Relaxed surfaces of Y5CuTe4 (I4/m)

Miller indices refer to the conventional cell with roughly a = 9.7 Å, c = 6.1 Å. A slab's termination, or an adsorbate's site, needn't be the most stable one. Unless it was free, the lattice is the bulk crystal's, which may come from another functional.

A (001) slab (3 Cu, 12 Te and 15 Y atoms), relaxed in RPBE:
30
Lattice="9.7406 0 0 0 9.7406 0 0 0 21.4727" pbc="T T F"
Te 6.764 0.911 7.405
Te 0.911 2.977 7.405
Te 8.83 6.764 7.405
Te 2.977 8.83 7.405
Y 3.916 2.141 7.789
Y 7.6 3.916 7.789
Y 2.141 5.825 7.789
Y 5.825 7.6 7.789
Cu 4.87 4.87 7.875
Y 0 0 8.047
Cu 0 0 10.736
Y 7.132 0.913 10.736
Te 4.032 1.851 10.736
Y 0.913 2.608 10.736
Te 7.89 4.032 10.736
Y 4.87 4.87 10.736
Te 1.851 5.709 10.736
Y 8.828 7.132 10.736
Te 5.709 7.89 10.736
Y 2.608 8.828 10.736
Y 0 0 13.426
Cu 4.87 4.87 13.598
Y 3.916 2.141 13.683
Y 7.6 3.916 13.683
Y 2.141 5.825 13.683
Y 5.825 7.6 13.683
Te 6.764 0.911 14.068
Te 0.911 2.977 14.068
Te 8.83 6.764 14.068
Te 2.977 8.83 14.068

A (001) slab with N added as an adsorbate (3 Cu, 1 N, 12 Te and 15 Y atoms), relaxed in RPBE with the first 20 atoms held:
31
Lattice="9.7406 0 0 0 9.7406 0 0 0 21.4727" pbc="T T F"
Te 6.764 0.911 6.155
Te 0.911 2.977 6.155
Te 8.83 6.764 6.155
Te 2.977 8.83 6.155
Y 3.916 2.141 6.539
Y 7.6 3.916 6.539
Y 2.141 5.825 6.539
Y 5.825 7.6 6.539
Cu 4.87 4.87 6.625
Y 0 0 6.797
Cu 0 0 9.486
Y 7.132 0.913 9.486
Te 4.032 1.851 9.486
Y 0.913 2.608 9.486
Te 7.89 4.032 9.486
Y 4.87 4.87 9.486
Te 1.851 5.709 9.486
Y 8.828 7.132 9.486
Te 5.709 7.89 9.486
Y 2.608 8.828 9.486
N 1.477 0.72 10.83
Y 3.029 1.504 12.228
Y 9.606 9.728 12.222
Cu 4.579 4.749 12.297
Y 7.464 3.795 12.412
Y 5.6 7.581 12.411
Y 1.724 5.637 12.468
Te 6.435 0.889 12.706
Te 8.551 6.728 12.764
Te 0.547 2.944 13.425
Te 2.756 8.355 13.398

A (001) slab with N added as an adsorbate (3 Cu, 1 N, 12 Te and 15 Y atoms), relaxed in RPBE with the first 20 atoms held:
31
Lattice="9.7406 0 0 0 9.7406 0 0 0 21.4727" pbc="T T F"
Te 6.764 0.911 6.155
Te 0.911 2.977 6.155
Te 8.83 6.764 6.155
Te 2.977 8.83 6.155
Y 3.916 2.141 6.539
Y 7.6 3.916 6.539
Y 2.141 5.825 6.539
Y 5.825 7.6 6.539
Cu 4.87 4.87 6.625
Y 0 0 6.797
Cu 0 0 9.486
Y 7.132 0.913 9.486
Te 4.032 1.851 9.486
Y 0.913 2.608 9.486
Te 7.89 4.032 9.486
Y 4.87 4.87 9.486
Te 1.851 5.709 9.486
Y 8.828 7.132 9.486
Te 5.709 7.89 9.486
Y 2.608 8.828 9.486
N 5.278 4.074 11.782
Y 9.651 0.171 12.171
Y 4.029 2.395 12.363
Y 7.353 4.039 12.361
Y 1.779 6.265 12.428
Y 5.573 8.058 12.469
Cu 4.459 5.555 12.599
Te 0.988 3.216 12.758
Te 8.48 6.953 12.864
Te 2.78 9.16 12.922
Te 6.786 1.104 13.115
